Relaxed point defects in GaNbP2SO12 (Cc)

Each is one defect in a periodic cell, named by the atoms that it adds and removes. Nearby atoms may have rearranged, and its site needn't be the most stable one. Unless it was free, the lattice is the bulk crystal's, which may come from another functional.

Te in place of one Nb atom (Ga6Nb5O72P12S6Te, charge -1), loosely relaxed in r2SCAN:
102
Lattice="4.9539 0 -7.3156 -9.8389 0 -7.2246 7.3964 12.8288 -0.0455" pbc="T T T"
O -3.31 1.235 -13.517
O -0.964 5.813 -12.463
P 0.427 5.085 -12.39
P 2.281 8.806 -12.378
O 4.96 12.176 -12.379
S -2.632 0.844 -12.298
O -1.315 1.459 -12.288
O 1.17 9.777 -12.179
O 0.202 3.652 -12.062
O 0.68 12.385 -11.705
O 1.189 5.762 -11.212
O -3.396 1.088 -11.09
O 2.611 8.039 -11.058
Ga -0.003 2.123 -10.958
O -4.292 3.853 -10.927
Ga 0.084 10.724 -10.912
O -0.171 0.467 -9.982
O -0.39 9.016 -10.045
O -1.329 3.01 -9.93
Nb 2.452 6.509 -9.896
O -1.206 11.665 -9.867
Te -4.869 2.379 -9.787
O 1.483 2.736 -9.601
O 1.564 10.732 -9.573
O -5.887 0.236 -8.931
O 3.99 7.157 -8.862
O 1.043 7.308 -8.89
O 8.488 11.475 -8.894
O -6.069 3.609 -8.844
P 5.381 7.895 -8.821
P -0.205 8.263 -8.763
O 2.287 4.831 -8.748
O 5.156 9.373 -8.666
P 7.341 12.542 -8.74
P -1.949 3.493 -8.649
O -3.905 6.817 -8.634
O 3.488 11.708 -8.579
S 2.028 11.768 -8.639
O 3.607 2.869 -8.52
O -3.389 2.99 -8.484
S 2.242 3.35 -8.537
O -1.885 4.987 -8.522
O -1.402 7.492 -8.357
O 6.087 11.884 -8.296
O 0.479 0.638 -7.562
O 6.096 7.319 -7.556
O 0.232 9.157 -7.578
O 8.878 7.328 -7.485
O -1.179 2.839 -7.446
O 7.397 4.913 -7.412
Ga 4.803 10.773 -7.406
O -1.322 11.4 -7.38
Ga 5.021 2.067 -7.319
Ga -2.506 6.327 -7.325
O 1.531 11.466 -7.258
O 1.594 3.176 -7.22
O 3.641 9.563 -6.459
O -3.798 5.266 -6.376
O 3.719 1.111 -6.296
Nb 7.343 6.455 -6.279
Nb 0.092 2.011 -6.238
O 4.952 3.642 -6.16
O -2.925 7.834 -6.169
O 6.399 10.131 -6.236
Nb 0.051 10.53 -6.223
O -1.077 5.648 -6.076
O 4.424 12.146 -6.096
O -1.22 0.958 -5.328
O -1.339 9.576 -5.294
O 5.946 5.708 -5.191
O 7.46 8.224 -5.248
P 2.97 9.224 -5.154
O 1.523 1.341 -5.147
S 7.18 9.688 -5.108
O 1.516 9.79 -5.148
O 8.428 10.422 -5.05
P -2.584 0.271 -4.972
P 3.036 0.957 -4.96
O -0.131 3.694 -5.022
P 4.901 4.54 -4.964
O 0.978 5.83 -4.976
S -0.316 5.173 -4.947
O 2.926 7.74 -4.933
O -3.559 1.355 -4.695
O 3.565 5.121 -4.653
O 3.506 2.049 -3.977
O 3.685 9.936 -3.962
O 6.436 9.79 -3.836
O -1.021 5.422 -3.677
Ga 2.388 6.362 -3.716
O 5.14 12.301 -3.714
O 1.196 7.583 -2.76
Nb 4.942 10.695 -2.639
O 1.835 4.945 -2.521
O 3.899 6.917 -2.549
O 4.835 8.927 -1.62
O 6.442 11.221 -1.519
P 2.292 4.055 -1.403
S 4.642 7.459 -1.44
P 7.828 11.976 -1.418
O 0.133 0.603 -1.235
O 1.389 2.904 -1.135

Te in place of one Nb atom (Ga6Nb5O72P12S6Te, atomic moments summing to 0.9 μB), loosely relaxed in r2SCAN:
102
Lattice="4.9539 0 -7.3156 -9.8389 0 -7.2246 7.3964 12.8288 -0.0455" pbc="T T T"
O -3.427 1.265 -13.398
O -0.951 5.825 -12.46
P 0.428 5.076 -12.367
P 2.294 8.808 -12.37
O 4.893 12.179 -12.335
S -2.696 0.833 -12.234
O -1.399 1.47 -12.218
O 1.2 9.786 -12.135
O 0.162 3.65 -12.039
O 0.684 12.397 -11.707
O 1.19 5.754 -11.192
O 2.645 8.034 -11.067
O -3.454 1.028 -10.973
O -4.295 3.816 -10.973
Ga 0.001 2.113 -10.948
Ga 0.064 10.73 -10.912
O -0.141 0.459 -9.976
O -0.378 9.041 -10.007
Te -4.871 2.33 -9.867
O -1.385 2.957 -9.931
Nb 2.477 6.509 -9.9
O -1.199 11.717 -9.879
O 1.447 2.771 -9.625
O 1.546 10.921 -9.577
O -5.705 0.437 -8.916
O 4.015 7.135 -8.865
O 1.093 7.34 -8.89
O 8.503 11.472 -8.879
O -6.036 3.485 -8.836
P 5.401 7.877 -8.825
P -2.013 3.407 -8.651
O 2.29 4.838 -8.741
P -0.172 8.259 -8.747
O 5.182 9.355 -8.673
P 7.358 12.535 -8.735
O -3.877 6.847 -8.631
S 2.081 11.874 -8.615
O -3.468 2.796 -8.521
O 3.561 2.845 -8.53
S 2.208 3.359 -8.548
O -2.072 4.893 -8.513
O 3.52 11.723 -8.546
O -1.328 7.427 -8.338
O 6.102 11.877 -8.305
O 0.48 0.643 -7.553
O 6.119 7.295 -7.565
O 0.26 9.181 -7.572
O 8.893 7.32 -7.501
O -1.271 2.784 -7.432
O 7.471 4.885 -7.426
Ga 4.856 10.747 -7.395
O -1.32 11.41 -7.393
Ga 4.985 2.089 -7.344
Ga -2.517 6.322 -7.31
O 1.487 11.638 -7.276
O 1.538 3.183 -7.241
O 3.661 9.556 -6.476
O -3.788 5.243 -6.351
O 3.669 1.159 -6.296
Nb 7.38 6.456 -6.298
O 6.437 10.117 -6.259
Nb 0.065 2.004 -6.236
O 4.932 3.664 -6.201
O -2.919 7.845 -6.167
Nb 0.037 10.549 -6.236
O -1.051 5.648 -6.114
O 4.45 12.118 -6.083
O -1.23 0.962 -5.309
O -1.323 9.582 -5.307
O 5.972 5.697 -5.216
O 7.473 8.209 -5.244
P 2.977 9.245 -5.172
O 1.537 9.859 -5.194
O 1.499 1.365 -5.102
S 7.195 9.672 -5.115
O 8.447 10.405 -5.05
P -2.598 0.264 -4.969
P 2.995 0.951 -4.974
O -0.144 3.69 -5.048
P 4.911 4.559 -5.01
S -0.308 5.174 -4.972
O 0.995 5.808 -4.981
O 2.896 7.766 -4.94
O -3.596 1.336 -4.728
O 3.588 5.131 -4.661
O 3.501 2.051 -3.956
O 3.688 9.952 -3.977
O 6.437 9.798 -3.858
O -1.02 5.423 -3.707
Ga 2.404 6.368 -3.725
O 5.119 12.325 -3.696
O 1.217 7.559 -2.759
O 3.931 6.899 -2.564
Nb 4.94 10.701 -2.649
O 1.918 4.905 -2.536
O 4.825 8.932 -1.639
S 4.658 7.464 -1.455
O 6.456 11.211 -1.537
P 2.326 4.021 -1.4
P 7.821 11.988 -1.429
O 0.116 0.609 -1.215
O 1.405 2.886 -1.121

Te in place of one Nb atom (Ga6Nb5O72P12S6Te, charge +1), loosely relaxed in HSE06:
102
Lattice="4.9539 0 -7.3156 -9.8389 0 -7.2246 7.3964 12.8288 -0.0455" pbc="T T T"
O -3.552 1.29 -13.298
O -0.902 5.722 -12.482
P 0.503 5.043 -12.356
P 2.338 8.85 -12.342
O 4.859 12.245 -12.287
S -2.806 0.853 -12.174
O 0.338 3.579 -12.126
O -1.607 1.6 -12.025
O 1.251 9.815 -12.046
O -4.311 3.614 -11.081
O 1.162 5.73 -11.13
O 2.701 8.004 -11.088
Ga -0.006 10.766 -10.963
O -3.683 0.928 -10.898
Ga 0.024 2.151 -10.924
O -1.266 3.218 -9.994
Te -4.854 2.214 -9.928
Nb 2.488 6.5 -9.914
O -0.297 9.157 -9.918
O -1.198 11.793 -9.89
O -0.329 0.629 -9.802
O 1.548 2.739 -9.751
O 1.547 11.428 -9.749
O 8.598 11.673 -8.97
O 4.025 7.017 -8.862
O 1.173 7.406 -8.897
O -3.407 2.595 -8.776
O -5.929 3.317 -8.842
O 2.264 4.814 -8.794
P 5.41 7.746 -8.762
O -5.276 0.749 -8.704
P -2.026 3.441 -8.734
P -0.109 8.287 -8.722
P 7.323 12.545 -8.698
O 3.567 2.865 -8.565
S 2.211 3.343 -8.627
O -3.855 7.057 -8.554
O 5.177 9.213 -8.595
S 2.183 12.023 -8.617
O -2.304 4.872 -8.479
O 3.556 11.64 -8.547
O -1.252 7.407 -8.39
O 6.193 11.649 -8.38
O -1.32 2.76 -7.54
O 6.103 7.131 -7.505
O 8.863 7.349 -7.479
O 0.285 9.18 -7.498
O 0.331 0.555 -7.399
Ga 4.952 2.127 -7.386
O 1.474 3.111 -7.381
Ga 4.934 10.652 -7.368
O -1.295 11.41 -7.417
O 1.457 11.817 -7.372
Ga -2.481 6.401 -7.31
O 3.648 9.596 -6.441
O 3.625 1.297 -6.254
Nb -0.014 2.059 -6.252
O 4.859 3.707 -6.289
O -3.673 5.329 -6.284
Nb 7.445 6.351 -6.304
O -0.92 5.857 -6.171
O -2.85 7.964 -6.198
O 6.421 9.934 -6.22
Nb 0.023 10.58 -6.24
O 4.639 12.155 -6.191
O -1.366 1.192 -5.258
O -1.284 9.667 -5.252
O -0.229 3.782 -5.208
O 6.115 5.535 -5.194
O 7.449 8.057 -5.189
O 1.538 9.976 -5.214
O 1.458 1.552 -5.083
P 2.959 9.313 -5.14
S 7.152 9.51 -5.063
P -2.593 0.245 -4.992
P 2.887 0.949 -5.017
P 4.943 4.523 -5.049
S -0.284 5.255 -5.03
O 8.387 10.249 -4.989
O 1.058 5.762 -4.933
O 2.844 7.853 -4.855
O 10.239 12.327 -4.773
O -3.794 1.063 -4.691
O 3.699 5.205 -4.641
O 3.66 10.054 -3.965
O 3.486 1.76 -3.759
O -1.044 5.463 -3.797
O 6.369 9.642 -3.832
O 5.271 12.271 -3.787
Ga 2.463 6.362 -3.687
O 1.253 7.441 -2.677
Nb 4.952 10.737 -2.668
O 2.069 4.783 -2.579
O 3.988 6.906 -2.521
O 4.675 9.016 -1.616
O 6.484 11.185 -1.569
P 2.436 3.934 -1.415
S 4.642 7.548 -1.417
P 7.814 11.999 -1.436
O 0.07 0.599 -1.16
O 1.487 2.836 -1.087
O 2.679 4.823 -0.159

Te in place of one Nb atom (Ga6Nb5O72P12S6Te, atomic moments summing to 0.9 μB), loosely relaxed in HSE06:
102
Lattice="4.9539 0 -7.3156 -9.8389 0 -7.2246 7.3964 12.8288 -0.0455" pbc="T T T"
O -3.345 1.287 -13.495
O -0.914 5.846 -12.489
P 2.318 8.801 -12.358
O 4.893 12.211 -12.387
S -2.693 0.856 -12.293
P 0.445 5.084 -12.341
O -1.409 1.489 -12.204
O 1.191 9.728 -12.09
O 0.16 3.661 -12.038
O 0.587 12.356 -11.767
O -3.514 1.064 -11.091
O 1.154 5.756 -11.136
O 2.696 7.984 -11.09
Ga -0.013 2.128 -10.95
O -4.36 3.84 -10.925
Ga 0.044 10.708 -10.907
O -0.392 9.047 -9.959
O -0.175 0.505 -9.939
Te -4.895 2.301 -9.885
O -1.38 2.999 -9.924
Nb 2.479 6.497 -9.903
O -1.185 11.721 -9.875
O 1.489 2.786 -9.699
O 1.551 10.979 -9.609
O -5.608 0.461 -8.874
O 4.028 7.058 -8.883
O 1.151 7.38 -8.893
O 8.556 11.549 -8.883
O -6.057 3.337 -8.768
O 2.309 4.822 -8.769
P 5.398 7.815 -8.783
P -2.05 3.398 -8.653
P -0.154 8.241 -8.727
P 7.335 12.527 -8.738
S 2.2 3.352 -8.588
O 5.136 9.275 -8.614
S 2.098 11.872 -8.612
O -3.469 2.707 -8.549
O 3.529 2.816 -8.508
O -2.18 4.872 -8.501
O -3.896 6.915 -8.541
O 3.52 11.674 -8.525
O -1.271 7.345 -8.356
O 6.123 11.75 -8.401
O 0.347 0.609 -7.5
O 7.556 4.903 -7.455
O 6.08 7.22 -7.515
O 8.826 7.405 -7.52
O 0.225 9.151 -7.527
O -1.299 2.796 -7.433
Ga 4.882 10.722 -7.387
O -1.337 11.393 -7.406
Ga 4.989 2.087 -7.34
O 1.466 3.173 -7.33
Ga -2.493 6.321 -7.298
O 1.457 11.627 -7.309
O 3.66 9.627 -6.409
O 3.734 1.12 -6.27
O -3.71 5.258 -6.278
Nb 7.399 6.424 -6.303
O 6.472 10.051 -6.291
Nb 0.037 2.034 -6.24
O 4.88 3.628 -6.155
O -2.862 7.877 -6.19
Nb 0.011 10.558 -6.241
O -0.977 5.681 -6.148
O 4.596 12.182 -6.147
O -1.332 9.632 -5.275
O -1.247 1.092 -5.228
O 1.518 1.407 -5.187
O 6.057 5.61 -5.225
O 7.42 8.153 -5.216
O 1.505 9.898 -5.196
O -0.109 3.726 -5.087
P 2.947 9.298 -5.132
S 7.165 9.614 -5.113
P -2.578 0.296 -4.978
P 2.985 0.925 -4.994
P 4.919 4.559 -4.996
S -0.292 5.195 -4.983
O 8.416 10.321 -5.008
O 0.994 5.832 -4.918
O 2.87 7.826 -4.9
O -3.657 1.285 -4.748
O 3.641 5.252 -4.713
O 3.462 1.975 -3.918
O 6.354 9.77 -3.903
O 3.625 10.01 -3.924
O -1.068 5.405 -3.76
Ga 2.445 6.396 -3.707
O 5.133 12.32 -3.728
O 1.259 7.523 -2.688
Nb 4.934 10.74 -2.659
O 2.047 4.876 -2.567
O 3.982 6.952 -2.561
O 4.83 8.984 -1.633
O 6.46 11.228 -1.579
P 2.362 4.01 -1.398
S 4.655 7.528 -1.433
P 7.824 11.994 -1.439
O 0.134 0.615 -1.218
O 1.335 2.981 -1.11

Te in place of one Nb atom (Ga6Nb5O72P12S6Te, charge -1), relaxed in HSE06:
102
Lattice="4.9539 0 -7.3156 -9.8389 0 -7.2246 7.3964 12.8288 -0.0455" pbc="T T T"
O -3.238 1.272 -13.609
O -0.927 5.844 -12.498
S -2.631 0.861 -12.367
P 0.438 5.088 -12.368
P 2.299 8.796 -12.365
O 4.938 12.201 -12.445
O -1.32 1.457 -12.285
O 1.161 9.718 -12.119
O 0.167 3.665 -12.047
O 0.63 12.363 -11.74
O -3.452 1.122 -11.214
O 1.168 5.761 -11.173
O 2.674 7.994 -11.082
Ga -0.023 2.13 -10.953
O -4.38 3.862 -10.897
Ga 0.067 10.716 -10.906
O -0.188 0.484 -9.966
O -0.414 9.038 -9.981
O -1.339 3.004 -9.901
Nb 2.465 6.497 -9.906
O -1.21 11.696 -9.9
Te -4.888 2.33 -9.804
O 1.497 2.766 -9.663
O 1.544 10.775 -9.57
O -5.826 0.25 -8.873
O 4.009 7.081 -8.882
O 1.102 7.35 -8.911
O 8.547 11.547 -8.893
O -6.097 3.452 -8.782
O 2.306 4.823 -8.771
P 5.379 7.842 -8.783
P -0.18 8.25 -8.737
P 7.326 12.53 -8.749
S 2.222 3.35 -8.572
P -1.989 3.469 -8.631
O -3.918 6.875 -8.554
O 5.106 9.3 -8.61
O 3.485 11.655 -8.565
S 2.037 11.76 -8.614
O 3.559 2.833 -8.505
O -3.414 2.936 -8.492
O -1.961 4.96 -8.511
O -1.331 7.412 -8.351
O 6.116 11.757 -8.394
O 0.35 0.62 -7.528
O 6.065 7.259 -7.512
O 8.819 7.398 -7.517
O 0.226 9.125 -7.527
O -1.218 2.846 -7.416
O 7.467 4.926 -7.434
Ga 4.825 10.755 -7.403
O -1.305 11.377 -7.426
Ga 5.019 2.069 -7.322
O 1.521 3.177 -7.296
Ga -2.488 6.321 -7.308
O 1.523 11.433 -7.258
O 3.633 9.644 -6.391
O 3.778 1.094 -6.26
O -3.734 5.255 -6.318
Nb 7.363 6.436 -6.287
O 6.425 10.076 -6.262
Nb 0.068 2.034 -6.239
O -2.887 7.854 -6.18
Nb 0.03 10.532 -6.232
O 4.556 12.214 -6.158
O 4.922 3.626 -6.136
O -1.012 5.669 -6.1
O -1.359 9.625 -5.284
O -1.22 1.063 -5.237
O 1.533 1.354 -5.226
O 6.023 5.646 -5.201
O 7.416 8.177 -5.226
O -0.073 3.729 -5.054
P 2.94 9.283 -5.112
S 7.157 9.637 -5.11
O 1.482 9.834 -5.132
P -2.564 0.304 -4.978
P 3.025 0.942 -4.968
P 4.908 4.549 -4.966
S -0.292 5.192 -4.957
O 8.407 10.346 -5.026
O 0.979 5.868 -4.92
O 2.904 7.803 -4.903
O -3.606 1.317 -4.704
O 3.609 5.22 -4.711
O 3.458 2.004 -3.943
O 6.374 9.776 -3.878
O 3.629 9.988 -3.907
O -1.05 5.395 -3.72
Ga 2.429 6.396 -3.707
O 5.142 12.294 -3.744
O 1.244 7.564 -2.691
O 3.956 6.961 -2.559
Nb 4.942 10.73 -2.648
O 1.961 4.933 -2.548
O 4.844 8.971 -1.624
O 6.457 11.226 -1.561
P 2.316 4.046 -1.402
S 4.644 7.515 -1.43
P 7.835 11.983 -1.442
O 0.142 0.603 -1.231
O 1.305 2.994 -1.136

Ru in place of one Ga atom (Ga5Nb6O72P12RuS6, charge -1), loosely relaxed in r2SCAN:
102
Lattice="4.9539 0 -7.3156 -9.8389 0 -7.2246 7.3964 12.8288 -0.0455" pbc="T T T"
O -3.469 1.48 -13.305
P 0.503 5.045 -12.387
O -0.897 5.739 -12.37
O 4.804 12.276 -12.419
P 2.384 8.784 -12.332
S -2.71 0.93 -12.227
O -1.379 1.497 -12.247
O 0.361 3.578 -12.153
O 1.266 9.651 -11.899
O 1.297 5.702 -11.218
O -6.16 1.417 -11.141
O -4.495 3.672 -11.12
O 2.899 7.93 -11.138
Ga -0.045 2.158 -10.954
Ga -0.039 10.66 -10.954
O -3.362 1.106 -10.913
O -1.329 3.232 -10.054
Nb -4.847 2.214 -9.892
Nb 2.56 6.467 -9.906
O -0.446 0.632 -9.833
O -0.415 9.14 -9.831
O 1.347 2.828 -9.666
O 1.377 11.356 -9.658
O -6.189 3.217 -8.988
O 1.17 7.396 -8.993
O 8.536 11.702 -9.046
O 4.017 7.09 -8.769
P 5.423 7.795 -8.776
O -5.09 0.549 -8.693
O 3.489 2.729 -8.715
O -3.378 2.79 -8.71
P -1.988 3.494 -8.727
O 2.307 4.82 -8.75
P -0.079 8.281 -8.655
P 7.289 12.585 -8.717
S 2.181 3.335 -8.607
O -3.876 7.046 -8.597
O 3.508 11.312 -8.649
S 2.186 11.905 -8.598
O -2.134 4.966 -8.503
O 5.257 9.262 -8.548
O 6.173 11.715 -8.283
O -1.192 7.403 -8.229
O -1.188 2.854 -7.557
O 6.208 7.142 -7.613
O -1.195 11.328 -7.59
O 0.411 0.609 -7.476
O 0.447 9.123 -7.463
Ru 4.885 2.135 -7.349
O 1.564 3.159 -7.279
Ga -2.512 6.385 -7.308
O 8.984 7.477 -7.295
Ga 4.874 10.684 -7.349
O 1.553 11.708 -7.278
O 3.544 0.973 -6.412
O -3.792 5.317 -6.393
O 3.592 9.609 -6.449
Nb 7.479 6.347 -6.306
Nb 0.059 10.615 -6.259
Nb 0.068 2.061 -6.245
O 4.421 3.754 -6.229
O -2.898 7.912 -6.184
O 4.473 12.207 -6.225
O 6.303 10.034 -6.056
O -1.095 5.736 -5.997
O -1.346 1.144 -5.353
O 6.087 5.435 -5.375
O -1.325 9.674 -5.335
P 2.909 0.736 -5.082
O 1.494 1.429 -5.081
O -0.135 3.733 -5.086
P 4.824 4.575 -5.054
O 7.202 8.006 -5.131
P 2.935 9.339 -5.126
O 1.535 10.029 -5.104
P -2.584 0.255 -5.017
O 1.046 5.813 -5.001
S 7.105 9.48 -4.993
O 8.437 10.047 -5.047
S -0.268 5.21 -4.942
O 2.789 7.871 -4.902
O 10.16 12.1 -4.887
O -3.699 1.123 -4.574
O 3.749 5.477 -4.586
O 3.72 9.991 -3.956
O 5.339 12.232 -3.871
Ga 2.416 6.474 -3.691
O 6.475 9.681 -3.673
O -0.895 5.388 -3.616
O 8.489 11.693 -2.855
O 1.113 7.534 -2.792
O 2.046 4.955 -2.611
Nb 4.981 10.772 -2.643
O 3.821 7.115 -2.363
P 2.38 4.072 -1.452
O 4.773 9.119 -1.467
O 6.448 11.318 -1.491
P 7.859 12 -1.53
O 0.342 0.635 -1.297
S 4.644 7.644 -1.307
O 1.269 3.189 -1.084
O 2.875 4.926 -0.247

Ru in place of one Ga atom (Ga5Nb6O72P12RuS6, charge +1, atomic moments summing to 1.9 μB), loosely relaxed in r2SCAN:
102
Lattice="4.9539 0 -7.3156 -9.8389 0 -7.2246 7.3964 12.8288 -0.0455" pbc="T T T"
O -3.482 1.462 -13.339
P 0.505 5.047 -12.385
O -0.907 5.739 -12.384
O 4.791 12.283 -12.415
O -1.405 1.526 -12.264
P 2.378 8.803 -12.345
S -2.715 0.926 -12.226
O 0.36 3.58 -12.153
O 1.277 9.687 -11.905
O -6.133 1.454 -11.158
O 1.278 5.708 -11.206
O -4.512 3.66 -11.094
O 2.894 7.943 -11.148
Ga -0.022 2.155 -10.966
Ga -0.028 10.69 -10.962
O -3.389 1.126 -10.932
O -1.3 3.233 -10.051
Nb 2.55 6.498 -9.92
O -0.434 0.637 -9.847
Nb -4.837 2.211 -9.841
O -0.436 9.173 -9.848
O 1.408 2.812 -9.657
O 1.386 11.364 -9.672
O 1.156 7.419 -9.008
O 8.551 11.709 -9.049
O -6.237 3.146 -8.933
O 4.011 7.093 -8.771
P 5.422 7.781 -8.768
O -5.07 0.548 -8.719
O 3.523 2.702 -8.676
O -3.368 2.808 -8.734
P -1.962 3.517 -8.737
O 2.367 4.815 -8.733
P -0.101 8.297 -8.685
O 3.517 11.306 -8.655
P 7.294 12.591 -8.726
S 2.192 3.354 -8.583
O -3.876 7.038 -8.605
S 2.196 11.889 -8.605
O -2.128 4.977 -8.504
O 5.284 9.247 -8.535
O 6.184 11.716 -8.291
O -1.207 7.425 -8.24
O -1.193 2.853 -7.556
O 6.197 7.109 -7.594
O -1.199 11.402 -7.556
O 0.415 0.625 -7.486
O 0.419 9.165 -7.494
Ga 4.889 10.675 -7.356
Ru 4.875 2.124 -7.335
O 1.59 3.156 -7.262
Ga -2.515 6.401 -7.304
O 8.954 7.418 -7.333
O 1.559 11.723 -7.287
O 3.586 1.043 -6.425
O -3.792 5.326 -6.389
O 3.603 9.6 -6.447
Nb 0.036 2.063 -6.252
Nb 7.468 6.369 -6.277
Nb 0.076 10.6 -6.259
O 4.466 3.733 -6.247
O -2.913 7.931 -6.191
O 4.481 12.197 -6.233
O 6.309 10.032 -6.056
O -1.089 5.746 -6.012
O -1.315 9.678 -5.353
O -1.329 1.12 -5.345
O 6.071 5.437 -5.348
P 2.911 0.778 -5.061
O 1.525 1.466 -5.103
O -0.157 3.727 -5.102
O 7.26 8.024 -5.146
P 2.947 9.319 -5.13
O 1.537 10.014 -5.122
P -2.586 0.232 -5.016
P 4.827 4.561 -5.03
O 1.039 5.795 -4.989
S 7.116 9.507 -4.988
O 8.435 10.099 -5.036
S -0.283 5.211 -4.947
O 2.797 7.856 -4.891
O 10.204 12.136 -4.932
O -3.688 1.12 -4.585
O 3.69 5.398 -4.608
O 3.716 9.988 -3.953
O 5.334 12.21 -3.868
Ga 2.393 6.446 -3.691
O 6.475 9.665 -3.672
O -0.919 5.385 -3.626
O 1.126 7.506 -2.773
O 8.531 11.783 -2.832
O 2.009 4.904 -2.561
Nb 4.965 10.751 -2.645
O 3.835 7.049 -2.398
O 4.731 9.087 -1.494
O 6.459 11.307 -1.5
P 7.853 12.005 -1.515
P 2.369 4.049 -1.399
O 0.239 0.662 -1.291
S 4.634 7.606 -1.338
O 1.227 3.143 -1.012
O 2.832 4.863 -0.176

Ru in place of one Ga atom (Ga5Nb6O72P12RuS6, charge +3, atomic moments summing to 1.9 μB), loosely relaxed in r2SCAN:
102
Lattice="4.9539 0 -7.3156 -9.8389 0 -7.2246 7.3964 12.8288 -0.0455" pbc="T T T"
O -3.454 1.202 -13.528
P 0.504 5.109 -12.364
O -0.939 5.702 -12.395
O 5.028 12.327 -12.357
S -2.723 0.93 -12.262
P 2.386 8.856 -12.332
O -1.551 1.766 -12.226
O 0.466 3.632 -12.114
O 0.514 12.212 -12.057
O 1.165 9.597 -11.934
O 1.22 5.835 -11.199
O 2.927 7.98 -11.156
O -3.592 1.101 -11.097
O -6.271 1.644 -11.06
Ga 0.023 2.181 -10.968
O -4.488 3.744 -10.958
Ga -0.039 10.72 -10.958
O -1.15 3.31 -9.97
O -0.434 0.655 -9.88
Nb 2.542 6.553 -9.931
O -0.538 9.204 -9.853
Nb -4.852 2.212 -9.782
O 1.397 11.224 -9.659
O 1.583 2.663 -9.642
O 1.221 7.582 -9.019
O 8.527 11.704 -9.048
O -5.145 0.496 -8.787
O -3.257 2.648 -8.782
O 2.2 4.838 -8.778
O 4.065 7.058 -8.813
P 5.456 7.768 -8.756
O -6.105 3.22 -8.738
P -1.942 3.503 -8.71
P -0.138 8.303 -8.727
O 3.53 11.316 -8.659
P 7.276 12.602 -8.749
S 2.205 3.38 -8.56
O -3.8 7.191 -8.577
O 5.26 9.247 -8.62
S 2.184 11.832 -8.621
O 3.653 2.979 -8.535
O -2.308 4.933 -8.504
O -1.134 7.267 -8.363
O 6.148 11.726 -8.353
O 0.343 0.639 -7.496
O -1.184 2.934 -7.487
O 6.143 7.191 -7.486
O 8.904 7.273 -7.463
O 0.207 9.163 -7.468
O -1.253 11.481 -7.481
O 7.51 4.811 -7.396
Ga 4.895 10.658 -7.383
Ru 4.947 2.097 -7.334
O 1.6 3.13 -7.255
Ga -2.476 6.437 -7.315
O 1.556 11.676 -7.298
O 3.597 9.544 -6.498
O -3.806 5.435 -6.371
O 3.59 1.223 -6.316
Nb 0.011 2.062 -6.221
O 4.957 3.644 -6.189
Nb 7.433 6.412 -6.236
O -2.727 8.012 -6.238
O 6.334 9.96 -6.165
Nb 0.061 10.613 -6.225
O 4.513 12.142 -6.22
O -1.09 5.656 -6.059
O -1.388 1.147 -5.337
O 6.024 5.616 -5.167
O 7.464 8.106 -5.155
P 2.957 9.271 -5.166
O -1.378 9.852 -5.234
O 1.51 9.883 -5.174
O 1.462 1.395 -5.083
O -0.083 3.726 -5.054
P -2.623 0.225 -5.023
P 2.899 0.858 -4.97
P 4.911 4.567 -4.958
S 7.132 9.566 -5.036
O 8.37 10.321 -5.031
S -0.299 5.204 -4.942
O 0.984 5.876 -4.942
O 3.578 5.184 -4.789
O 2.912 7.812 -4.847
O -3.787 1.087 -4.688
O 3.678 10.06 -4.036
O 6.404 9.672 -3.761
O 5.269 12.257 -3.828
O -1 5.373 -3.653
Ga 2.463 6.34 -3.709
O 8.552 11.87 -2.76
O 1.288 7.444 -2.676
Nb 4.909 10.723 -2.682
O 2.059 4.8 -2.556
O 4.028 6.764 -2.508
O 4.515 8.989 -1.666
O 6.451 11.196 -1.523
P 7.794 11.963 -1.474
P 2.384 3.986 -1.354
S 4.639 7.518 -1.433
O 0.005 0.629 -1.217
O 1.336 2.887 -1.143
